Relaxed surfaces of ThS2 (P63/mmc)

Miller indices refer to the conventional cell with roughly a = 4.0 Å, c = 12.4 Å. A slab's termination, or an adsorbate's site, needn't be the most stable one. Unless it was free, the lattice is the bulk crystal's, which may come from another functional.

A (0001) slab (4 S and 2 Th atoms), relaxed in r2SCAN+D4:
6
Lattice="3.9962 0 0 -1.9981 3.4608 0 0 0 25.0559" pbc="T T F"
S 1.998 1.154 7.802
Th 0 2.307 9.427
S 1.998 1.154 11.048
S 0 2.307 14.008
Th 1.998 1.154 15.629
S 0 2.307 17.254
